Relaxed structures from a DFT study of these cases:
- a regular Si-Si bond with added N near the interface of nitrided SiO2 on Si(001)
- a regular Si-Si bond near the interface of nitrided SiO2 on Si(001)

They can include metastable forms and reference structures, such as a clean host or a free molecule. Learned potentials proposed many of the starting structures, and made any amorphous part.

A periodic cell (H5N10O79Si169, net moment 1 μB), relaxed in r2SCAN:
263
Lattice="12.1738 0 0 0 12.1738 0 0.1774 0.0424 29.7856" pbc="T T T"
O 0.75 5.76 0.136
O 4.866 9.843 0.167
O 7.215 2.588 0.3
Si 10.695 11.722 0.333
Si 1.611 0.284 0.369
Si 8.763 3.048 0.548
Si 4.039 5.382 0.549
O 1.301 3.401 0.631
Si 10.775 7.872 0.597
Si 6.362 10.365 0.611
Si 5.783 1.907 0.661
Si 8.493 6.989 0.722
Si 3.422 9.271 0.724
Si 0.081 6.335 1.562
Si 9.795 1.263 1.73
Si 1.417 2.207 1.747
Si 10.946 9.873 1.804
Si 4.859 3.663 1.897
Si 8.617 4.962 1.884
Si 3.764 7.287 1.878
Si 7.354 8.641 1.896
Si 6.107 0.036 2.002
Si 2.421 10.931 1.962
Si 11.646 1.848 3.098
Si 10.564 5.44 3.092
Si 1.844 6.758 3.125
Si 8.031 0.621 3.214
Si 3.083 2.975 3.247
Si 6.742 4.325 3.194
Si 5.565 7.92 3.24
Si 9.17 9.284 3.24
Si 0.596 10.305 3.243
Si 4.241 11.644 3.294
Si 9.862 7.331 4.446
Si 0.04 0.032 4.526
Si 7.386 2.481 4.53
Si 11.062 3.653 4.525
Si 2.436 4.889 4.486
Si 6.155 6.109 4.598
Si 1.255 8.511 4.585
Si 4.904 9.766 4.563
Si 3.705 1.251 4.681
Si 8.585 11.031 4.653
Si 1.841 0.634 5.947
Si 5.579 1.865 5.94
Si 9.213 3.088 5.89
Si 0.67 4.286 5.915
Si 4.275 5.498 5.878
Si 8.031 6.73 5.87
Si 11.606 7.925 5.921
Si 3.091 9.147 5.92
Si 6.729 10.386 5.933
Si 10.433 11.621 5.956
Si 6.15 0.032 7.298
Si 9.81 1.277 7.285
Si 1.271 2.478 7.294
Si 4.921 3.695 7.264
Si 8.609 4.918 7.263
Si 0.055 6.111 7.282
Si 3.699 7.319 7.27
Si 7.377 8.545 7.255
Si 11.023 9.764 7.285
Si 2.479 10.974 7.277
Si 7.989 0.639 8.634
Si 3.107 3.08 8.644
Si 6.752 4.317 8.609
Si 1.882 6.73 8.646
Si 5.537 7.931 8.618
Si 9.184 9.165 8.636
Si 0.675 10.362 8.647
Si 4.31 11.594 8.63
Si 11.624 1.884 8.654
Si 10.414 5.529 8.653
Si 0.066 0.031 9.978
Si 3.705 1.241 9.988
Si 7.37 2.479 9.956
Si 11.034 3.716 10.008
Si 2.527 4.922 10.013
Si 6.145 6.124 10.001
Si 9.792 7.354 10.021
Si 1.271 8.548 10.024
Si 4.902 9.759 9.988
Si 8.581 10.986 10.001
Si 1.886 0.621 11.349
Si 5.547 1.858 11.308
Si 9.188 3.104 11.318
Si 6.733 10.364 11.334
Si 10.425 11.595 11.337
Si 0.699 4.324 11.356
Si 4.34 5.547 11.411
Si 7.962 6.712 11.371
Si 11.609 7.99 11.391
Si 3.083 9.163 11.396
Si 9.84 1.283 12.628
Si 6.106 0.023 12.665
Si 1.351 2.481 12.671
Si 5.014 3.679 12.694
Si 8.587 4.884 12.736
Si 12.245 6.154 12.708
Si 7.318 8.534 12.707
Si 3.716 7.382 12.812
Si 10.999 9.823 12.78
Si 2.399 10.973 12.768
Si 7.994 0.654 13.911
Si 11.666 1.942 13.969
Si 3.202 3.066 14.018
Si 10.436 5.512 14.049
Si 9.129 9.146 14.047
Si 4.262 11.579 14.045
Si 6.805 4.229 14.139
Si 1.832 6.787 14.125
Si 5.566 7.983 14.192
Si 0.558 10.49 14.251
Si 2.556 4.888 15.33
Si 8.376 10.996 15.285
Si 3.719 1.231 15.406
Si 7.466 2.345 15.431
Si 11.122 3.738 15.397
Si 9.796 7.312 15.366
Si 6.18 6.051 15.489
Si 1.161 8.584 15.58
Si 4.917 9.88 15.552
Si 11.976 0.346 15.657
Si 9.544 2.546 16.607
N 10.461 1.067 16.664
Si 5.74 1.289 16.65
Si 0.929 3.939 16.684
Si 4.185 5.839 16.708
Si 7.945 6.972 16.714
Si 10.067 11.58 16.733
Si 1.797 0.963 16.783
Si 3.155 8.893 16.805
Si 6.523 11.207 16.752
Si 11.404 8.036 16.89
H 10.847 9.421 16.887
O 3.689 7.364 17.029
O 7.258 8.483 17.022
O 1.437 2.493 17.305
O 0.74 4.96 17.941
H 5.561 1.831 18.024
O 2.238 12.15 18.027
O 9.139 3.196 18.097
O 4.235 5.159 18.194
N 9.842 10.998 18.334
O 0.369 10.409 18.444
N 7.09 10.772 18.409
Si 7.01 9.054 18.535
N 2.985 9.482 18.454
Si 1.911 10.777 18.837
Si 8.419 6.653 19.007
O 5.537 8.648 19.021
O 8.275 1.032 19.214
Si 8.415 11.572 19.157
Si 11.2 7.408 19.277
Si 11.166 10.451 19.299
O 8.112 8.238 19.429
Si 8.451 2.638 19.463
Si 0.859 5.192 19.534
O 7.157 5.785 19.503
Si 4.042 8.699 19.609
Si 3.819 5.551 19.718
N 9.954 6.151 19.662
O 6.967 3.231 19.832
O 0.438 6.751 19.777
O 3.682 7.151 19.954
O 2.358 4.918 20.064
N 10.976 8.92 20.142
O 11.897 4.284 20.248
O 1.941 11.015 20.435
O 11.25 11.645 20.408
Si 6.572 4.667 20.501
O 4.971 4.86 20.632
Si 10.382 4.734 20.678
O 8.657 11.142 20.708
N 9.422 3.231 20.789
O 4.03 9.591 20.97
Si 10.027 11.617 21.476
Si 2.909 10.555 21.645
O 7.342 4.947 21.907
Si 10.735 8.937 21.868
O 9.826 0.849 22.15
O 10.511 5.293 22.215
Si 9.307 2.359 22.317
O 9.435 8.1 22.321
O 3.475 11.921 22.294
O 10.453 10.431 22.463
O 12.041 8.422 22.672
O 2.163 9.69 22.774
O 7.833 2.21 23.022
O 5.838 0.475 23.089
O 10.365 2.984 23.352
O 5.433 5.455 23.439
Si 7.029 5.602 23.355
Si 10.992 4.458 23.522
O 7.372 7.18 23.519
Si 4.297 0.298 23.558
O 0.426 4.398 23.6
Si 0.968 9.088 23.657
Si 8.687 8.11 23.768
Si 6.982 1.201 23.985
O 2.888 5.231 24.011
O 3.849 1.756 24.148
O 8.361 9.611 24.321
O 7.793 4.759 24.512
O 7.922 0.047 24.565
Si 4.372 5.404 24.627
O 1.482 7.908 24.632
O 0.386 10.262 24.59
Si 1.565 4.62 24.713
H 9.543 7.457 24.749
O 4.126 11.381 24.744
O 10.374 5.031 24.898
O 10.283 11.403 25.089
O 6.182 1.933 25.233
Si 8.723 10.962 25.159
Si 4.624 2.438 25.433
O 1.881 3.277 25.548
O 4.657 4.061 25.49
O 4.548 6.767 25.479
Si 8.973 4.631 25.621
O 1.065 5.629 25.85
Si 11.665 10.905 25.754
O 5.349 9.377 25.878
Si 0.903 7.205 25.97
Si 4.339 10.632 26.143
O 9.05 3.135 26.237
O 11.507 7.455 26.212
Si 5.27 7.849 26.448
O 0.346 12.061 26.486
O 2.965 9.969 26.713
O 8.353 10.746 26.716
O 8.712 5.645 26.831
O 6.753 7.367 26.788
N 3.77 2.027 26.895
O 11.275 9.882 26.937
Si 2.292 2.924 27.076
O 4.838 11.724 27.25
O 1.702 7.725 27.262
O 9.226 8.189 27.266
Si 10.824 8.397 27.328
O 10.794 1.494 27.478
Si 8.155 7.001 27.48
Si 9.388 2.266 27.573
O 1.152 2.021 27.742
Si 2.868 8.705 27.737
Si 12.239 0.847 27.763
N 8.227 1.046 27.834
H 7.261 1.34 27.753
O 4.301 7.93 27.75
Si 4.205 0.83 28.046
O 2.346 4.243 28.044
Si 8.436 11.549 28.12
O 9.524 3.316 28.821
O 11.362 8.064 28.8
O 9.857 11.334 28.896
O 2.941 0.404 28.969
O 5.344 1.464 29.006
O 7.289 10.861 29.029
O 7.941 6.773 29.052
H 5.126 5.626 29.176
O 2.568 9.166 29.242
N 0.208 0.106 29.344
Si 2.098 4.697 29.601

A periodic cell (H5N10O79Si169, charge +1), relaxed in r2SCAN:
263
Lattice="12.1738 0 0 0 12.1738 0 0.1774 0.0424 29.7856" pbc="T T T"
O 0.75 5.765 0.139
O 4.867 9.845 0.172
O 7.211 2.591 0.303
Si 10.692 11.728 0.332
Si 1.608 0.288 0.366
Si 8.758 3.055 0.547
Si 4.039 5.387 0.549
O 1.302 3.406 0.632
Si 10.773 7.872 0.596
Si 6.361 10.371 0.615
Si 5.779 1.909 0.658
Si 8.489 6.995 0.72
Si 3.423 9.275 0.726
Si 0.079 6.337 1.563
Si 9.792 1.269 1.73
Si 1.414 2.212 1.744
Si 10.944 9.876 1.799
Si 4.856 3.665 1.895
Si 8.613 4.967 1.883
Si 3.763 7.29 1.879
Si 7.354 8.646 1.898
Si 6.104 0.042 2.005
Si 2.418 10.935 1.961
Si 11.643 1.852 3.097
Si 10.559 5.443 3.093
Si 1.842 6.761 3.124
Si 8.029 0.625 3.214
Si 3.08 2.978 3.247
Si 6.738 4.328 3.191
Si 5.564 7.923 3.24
Si 9.171 9.286 3.24
Si 0.593 10.308 3.241
Si 4.237 11.648 3.292
Si 9.857 7.333 4.448
Si 0.036 0.035 4.523
Si 7.382 2.484 4.529
Si 11.059 3.656 4.526
Si 2.432 4.891 4.485
Si 6.152 6.111 4.597
Si 1.252 8.514 4.584
Si 4.902 9.77 4.56
Si 3.7 1.253 4.68
Si 8.584 11.033 4.651
Si 1.836 0.635 5.946
Si 5.575 1.866 5.936
Si 9.209 3.09 5.889
Si 0.667 4.289 5.916
Si 4.271 5.501 5.877
Si 8.024 6.731 5.871
Si 11.605 7.924 5.921
Si 3.09 9.151 5.916
Si 6.728 10.387 5.93
Si 10.431 11.621 5.955
Si 6.149 0.033 7.293
Si 9.808 1.278 7.281
Si 1.27 2.481 7.293
Si 4.918 3.695 7.26
Si 8.605 4.919 7.263
Si 0.055 6.112 7.286
Si 3.697 7.324 7.265
Si 7.367 8.546 7.257
Si 11.02 9.762 7.282
Si 2.476 10.974 7.275
Si 7.986 0.641 8.629
Si 11.622 1.885 8.649
Si 3.107 3.083 8.644
Si 6.747 4.315 8.605
Si 1.887 6.738 8.645
Si 5.527 7.933 8.626
Si 9.18 9.16 8.631
Si 0.673 10.355 8.646
Si 4.309 11.594 8.623
Si 10.412 5.528 8.652
Si 0.068 0.03 9.966
Si 3.718 1.241 9.98
Si 7.373 2.482 9.956
Si 11.037 3.716 10.007
Si 2.541 4.934 10.009
Si 6.14 6.118 9.999
Si 9.784 7.35 10.021
Si 1.263 8.545 10.035
Si 4.878 9.764 9.994
Si 8.571 10.981 9.987
Si 1.893 0.626 11.33
Si 5.556 1.858 11.311
Si 9.192 3.105 11.322
Si 0.708 4.346 11.338
Si 6.722 10.357 11.32
Si 10.421 11.588 11.312
Si 4.35 5.546 11.425
Si 7.959 6.693 11.368
Si 11.598 7.974 11.4
Si 3.058 9.175 11.423
Si 9.85 1.267 12.609
Si 1.408 2.512 12.62
Si 5.051 3.678 12.711
Si 12.231 6.141 12.73
Si 7.281 8.511 12.68
Si 6.105 12.183 12.657
Si 8.599 4.879 12.757
Si 3.706 7.384 12.823
Si 10.968 9.819 12.765
Si 2.376 11.009 12.795
Si 8.01 0.617 13.897
Si 11.719 1.973 13.87
Si 3.229 3.077 14.015
Si 9.096 9.104 14.001
Si 10.44 5.479 14.104
Si 1.819 6.786 14.13
Si 4.267 11.585 14.058
Si 6.848 4.203 14.177
Si 5.559 7.972 14.2
Si 0.499 10.499 14.267
Si 2.566 4.891 15.327
Si 8.313 10.924 15.253
Si 3.787 1.257 15.411
Si 7.547 2.284 15.448
Si 11.169 3.657 15.403
Si 9.781 7.327 15.377
Si 12.125 0.41 15.526
Si 6.193 6.043 15.502
Si 1.161 8.607 15.578
Si 4.911 9.877 15.562
N 10.625 0.747 16.531
Si 9.68 2.312 16.579
Si 5.792 1.297 16.671
Si 0.965 3.92 16.687
Si 4.189 5.843 16.707
Si 7.938 6.987 16.734
H 10.9 9.697 16.652
Si 1.883 0.977 16.776
Si 3.148 8.895 16.819
Si 6.5 11.202 16.795
Si 9.965 11.356 16.769
Si 11.373 8.169 16.862
O 3.675 7.362 17.019
O 7.245 8.496 17.039
O 1.481 2.485 17.327
O 0.726 4.954 17.919
H 5.609 1.845 18.04
O 2.245 12.124 18.007
O 9.331 2.942 18.087
O 4.235 5.159 18.187
O 0.325 10.453 18.447
N 9.779 10.945 18.4
N 2.948 9.462 18.467
N 7.05 10.767 18.451
Si 6.979 9.049 18.557
Si 1.89 10.773 18.841
Si 8.414 6.683 19.029
O 5.505 8.635 19.019
Si 8.363 11.541 19.242
O 8.239 0.993 19.301
Si 11.186 7.455 19.293
O 8.103 8.265 19.449
Si 11.149 10.468 19.354
Si 8.513 2.596 19.461
Si 0.856 5.214 19.509
O 7.14 5.837 19.521
Si 4.015 8.686 19.626
O 7.044 3.278 19.724
Si 3.823 5.535 19.717
N 9.955 6.179 19.663
O 0.443 6.784 19.703
O 2.349 4.922 20.043
O 3.683 7.133 19.971
O 11.898 4.322 20.243
N 10.989 8.941 20.188
O 1.917 11.016 20.436
O 11.208 11.682 20.428
Si 6.59 4.662 20.474
O 4.982 4.815 20.602
Si 10.387 4.75 20.691
N 9.442 3.233 20.792
O 8.635 11.109 20.782
O 4.007 9.594 20.971
Si 10.009 11.622 21.529
Si 2.894 10.567 21.651
O 7.342 4.917 21.892
Si 10.747 8.943 21.918
O 9.81 0.86 22.179
O 10.508 5.309 22.222
Si 9.296 2.375 22.335
O 9.438 8.113 22.34
O 3.469 11.934 22.282
O 10.485 10.444 22.499
O 12.05 8.411 22.705
O 2.151 9.705 22.78
O 7.815 2.221 23.018
O 5.831 0.474 23.089
Si 7.023 5.591 23.338
O 10.352 3.006 23.363
O 5.428 5.442 23.419
Si 10.989 4.476 23.536
O 7.36 7.174 23.481
Si 4.287 0.305 23.557
O 0.422 4.409 23.601
Si 0.978 9.092 23.685
Si 8.663 8.109 23.777
Si 6.973 1.202 23.986
O 2.886 5.237 24.009
O 3.845 1.764 24.145
O 8.345 9.613 24.322
O 7.796 4.765 24.499
O 7.925 0.052 24.556
Si 4.374 5.406 24.618
O 1.511 7.916 24.65
O 0.385 10.262 24.61
Si 1.565 4.626 24.715
O 4.103 11.384 24.736
H 9.501 7.446 24.766
O 10.37 5.051 24.906
O 10.275 11.394 25.098
O 6.176 1.932 25.235
Si 8.713 10.964 25.165
Si 4.619 2.444 25.433
O 1.879 3.284 25.547
O 4.658 4.066 25.485
O 4.562 6.772 25.461
Si 8.966 4.641 25.622
Si 11.659 10.91 25.771
O 1.06 5.634 25.85
O 5.338 9.386 25.864
Si 0.91 7.21 25.98
Si 4.326 10.636 26.137
O 9.048 3.143 26.233
O 11.513 7.478 26.2
Si 5.269 7.858 26.438
O 0.34 12.074 26.488
O 2.956 9.97 26.713
O 8.337 10.753 26.719
O 8.695 5.651 26.832
O 6.757 7.39 26.779
N 3.766 2.034 26.895
O 11.276 9.893 26.96
Si 2.289 2.932 27.077
O 4.829 11.729 27.241
O 1.702 7.72 27.277
O 9.23 8.195 27.263
Si 10.827 8.403 27.331
O 10.79 1.506 27.48
Si 8.151 7.013 27.478
Si 9.383 2.276 27.572
H 7.256 1.349 27.745
O 1.15 2.031 27.746
O 4.302 7.933 27.74
Si 2.869 8.706 27.738
Si 12.234 0.859 27.766
N 8.222 1.055 27.831
Si 4.2 0.833 28.043
O 2.345 4.252 28.043
Si 8.429 11.559 28.122
O 9.517 3.326 28.82
O 11.363 8.051 28.8
O 9.85 11.345 28.897
O 2.938 0.407 28.968
O 5.342 1.463 29.005
O 7.284 10.873 29.034
O 7.934 6.788 29.051
H 5.131 5.632 29.18
O 2.572 9.169 29.243
N 0.204 0.114 29.345
Si 2.098 4.703 29.6

A periodic cell (H5N10O79Si169, charge +1), relaxed in r2SCAN:
263
Lattice="12.1738 0 0 0 12.1738 0 0.1774 0.0424 29.7856" pbc="T T T"
O 0.748 5.766 0.126
O 4.869 9.831 0.168
O 7.225 2.58 0.315
Si 10.703 11.703 0.331
Si 1.621 0.276 0.363
Si 4.035 5.367 0.548
Si 8.774 3.033 0.563
Si 10.764 7.873 0.591
Si 6.367 10.348 0.606
Si 5.789 1.902 0.666
O 1.278 3.409 0.657
Si 8.486 6.986 0.733
Si 3.417 9.269 0.714
Si 0.075 6.333 1.551
Si 9.799 1.238 1.736
Si 1.416 2.193 1.744
Si 10.946 9.86 1.815
Si 4.86 3.65 1.9
Si 8.617 4.951 1.885
Si 3.759 7.277 1.866
Si 7.355 8.632 1.914
Si 6.11 0.019 1.998
Si 2.424 10.922 1.967
Si 11.651 1.816 3.102
Si 10.566 5.423 3.088
Si 1.845 6.736 3.117
Si 8.034 0.59 3.216
Si 3.087 2.946 3.244
Si 6.746 4.302 3.195
Si 5.56 7.897 3.24
Si 0.603 10.28 3.246
Si 9.174 9.264 3.256
Si 4.25 11.617 3.297
Si 7.386 2.45 4.529
Si 11.062 3.627 4.517
Si 2.435 4.859 4.476
Si 9.869 7.302 4.453
Si 0.041 12.174 4.532
Si 6.155 6.082 4.596
Si 1.26 8.482 4.586
Si 4.905 9.735 4.569
Si 3.708 1.222 4.681
Si 8.583 11.005 4.668
Si 1.846 0.597 5.947
Si 5.582 1.828 5.941
Si 9.216 3.05 5.885
Si 0.67 4.252 5.906
Si 4.276 5.455 5.87
Si 8.034 6.694 5.868
Si 11.619 7.886 5.929
Si 3.096 9.107 5.927
Si 6.728 10.348 5.946
Si 10.437 11.583 5.965
Si 9.811 1.239 7.286
Si 1.268 2.444 7.286
Si 4.922 3.655 7.263
Si 8.611 4.877 7.258
Si 0.07 6.065 7.289
Si 3.7 7.263 7.266
Si 7.382 8.5 7.26
Si 11.029 9.72 7.292
Si 2.483 10.936 7.279
Si 6.143 12.168 7.308
Si 7.99 0.591 8.635
Si 3.102 3.039 8.637
Si 6.759 4.267 8.606
Si 10.421 5.479 8.644
Si 5.539 7.864 8.61
Si 9.191 9.111 8.643
Si 0.687 10.311 8.649
Si 4.303 11.553 8.645
Si 11.628 1.839 8.652
Si 1.904 6.663 8.664
Si 3.679 1.212 9.992
Si 7.375 2.431 9.957
Si 11.045 3.672 10.003
Si 6.155 6.063 10.008
Si 9.8 7.29 10.023
Si 1.286 8.488 10.02
Si 4.893 9.685 9.965
Si 8.58 10.933 10
Si 0.073 12.157 9.972
Si 2.554 4.851 10.051
Si 5.535 1.819 11.292
Si 9.203 3.055 11.314
Si 6.72 10.27 11.301
Si 10.437 11.538 11.325
Si 1.867 0.582 11.373
Si 0.701 4.262 11.373
Si 7.97 6.647 11.38
Si 11.624 7.924 11.377
Si 3.097 9.088 11.397
Si 4.39 5.471 11.458
Si 9.848 1.229 12.612
Si 6.021 12.103 12.572
Si 1.313 2.434 12.727
Si 0.104 6.105 12.715
Si 7.319 8.463 12.707
Si 11.002 9.748 12.75
Si 2.407 10.907 12.747
Si 5.088 3.592 12.773
Si 8.616 4.817 12.757
Si 3.738 7.313 12.832
Si 7.947 0.469 13.719
Si 3.21 3.025 14.029
Si 9.147 9.065 14.021
Si 4.252 11.507 14.038
Si 11.628 1.825 14.065
Si 10.455 5.497 14.051
Si 1.852 6.727 14.153
Si 5.588 7.894 14.209
Si 0.591 10.357 14.201
Si 6.945 4.112 14.266
Si 8.407 10.928 15.197
Si 3.721 1.185 15.381
Si 7.542 1.939 15.439
Si 11.202 3.739 15.409
Si 2.598 4.843 15.367
Si 9.787 7.27 15.39
Si 12.134 0.063 15.544
Si 4.934 9.814 15.541
Si 6.221 5.975 15.567
Si 1.174 8.52 15.597
N 9.047 1.453 16.435
Si 9.944 12.042 16.507
Si 5.696 1.202 16.652
Si 0.979 3.926 16.747
Si 6.552 11.165 16.671
Si 1.827 0.92 16.759
Si 9.504 3.018 16.791
Si 4.204 5.814 16.779
Si 7.943 6.994 16.776
Si 3.165 8.874 16.815
Si 11.374 8.083 16.878
H 10.772 9.449 16.902
O 3.716 7.348 17.044
O 7.279 8.521 17.038
O 1.377 2.425 17.289
H 5.599 1.764 18.024
O 0.763 4.929 18
O 2.309 12.178 18.031
O 8.941 3.574 18.2
N 9.912 11.433 18.155
O 4.214 5.172 18.281
O 0.383 10.523 18.335
N 7.169 10.857 18.335
N 2.979 9.505 18.441
Si 7.04 9.152 18.538
Si 1.919 10.809 18.821
O 5.553 8.778 19.008
Si 8.444 11.783 19.043
Si 8.396 6.747 19.08
Si 11.151 10.653 19.138
O 8.213 1.233 19.231
Si 11.176 7.527 19.241
O 8.115 8.342 19.456
Si 8.337 2.817 19.559
Si 0.834 5.289 19.581
O 7.121 5.907 19.595
Si 4.063 8.788 19.612
N 9.94 6.277 19.715
O 0.417 6.859 19.727
Si 3.793 5.642 19.788
O 6.852 3.356 19.931
O 3.704 7.247 19.96
N 10.931 9.096 20.001
O 2.323 5.043 20.143
O 11.861 4.41 20.307
O 11.292 11.788 20.306
O 1.916 11.027 20.421
Si 6.519 4.805 20.605
O 8.729 11.27 20.557
Si 10.352 4.874 20.746
N 9.374 3.378 20.824
O 4.926 4.998 20.75
O 4.048 9.689 20.959
Si 10.068 11.756 21.373
Si 2.895 10.607 21.645
Si 10.712 9.086 21.747
O 7.346 5.038 21.976
O 9.836 0.97 22.067
O 9.411 8.251 22.213
Si 9.292 2.454 22.332
O 10.482 5.399 22.29
O 3.44 11.979 22.297
O 10.463 10.572 22.369
O 12.024 8.538 22.524
O 2.174 9.71 22.763
O 7.823 2.265 23.024
O 5.827 0.532 23.07
O 10.357 3.058 23.365
Si 7.062 5.673 23.438
O 5.465 5.564 23.511
Si 4.289 0.341 23.554
O 0.417 4.462 23.621
Si 10.984 4.528 23.573
O 7.473 7.231 23.584
Si 0.926 9.125 23.59
Si 8.772 8.202 23.715
Si 6.969 1.247 23.98
O 2.901 5.235 23.995
O 3.84 1.792 24.156
O 8.402 9.678 24.293
O 0.352 10.298 24.529
O 7.916 0.097 24.554
O 7.801 4.78 24.565
H 9.74 7.586 24.617
O 1.363 7.91 24.558
Si 1.578 4.649 24.721
Si 4.363 5.444 24.655
O 4.154 11.408 24.728
O 10.376 5.061 24.964
Si 8.735 11.024 25.146
O 10.288 11.486 25.075
O 6.175 1.971 25.232
Si 4.618 2.471 25.441
O 4.654 4.093 25.503
O 4.475 6.804 25.52
O 1.869 3.297 25.551
Si 8.977 4.639 25.679
Si 11.655 10.926 25.722
O 1.124 5.667 25.867
Si 0.875 7.235 25.949
O 5.351 9.394 25.885
Si 4.357 10.664 26.134
O 11.478 7.412 26.239
O 9.06 3.133 26.265
Si 5.242 7.872 26.469
O 0.36 12.039 26.489
O 2.972 10.03 26.709
O 8.364 10.774 26.697
O 6.715 7.348 26.799
N 3.767 2.046 26.899
O 8.693 5.638 26.893
O 11.236 9.868 26.862
Si 2.281 2.928 27.077
O 1.673 7.823 27.209
O 9.191 8.192 27.246
O 4.864 11.755 27.238
Si 10.79 8.399 27.311
O 10.798 1.469 27.479
Si 8.121 7.01 27.498
Si 9.399 2.253 27.593
O 1.152 2.01 27.739
Si 2.849 8.765 27.726
Si 12.246 0.829 27.762
H 7.268 1.34 27.801
O 4.276 7.978 27.77
N 8.233 1.041 27.866
Si 4.213 0.845 28.043
O 2.33 4.236 28.055
Si 8.445 11.54 28.122
O 9.551 3.298 28.843
O 11.326 8.113 28.796
O 9.867 11.31 28.894
O 2.954 0.4 28.968
O 5.35 1.477 29.007
O 7.301 10.832 29.023
O 7.905 6.812 29.073
H 5.117 5.607 29.17
O 2.547 9.201 29.24
N 0.217 0.088 29.344
Si 2.088 4.689 29.609
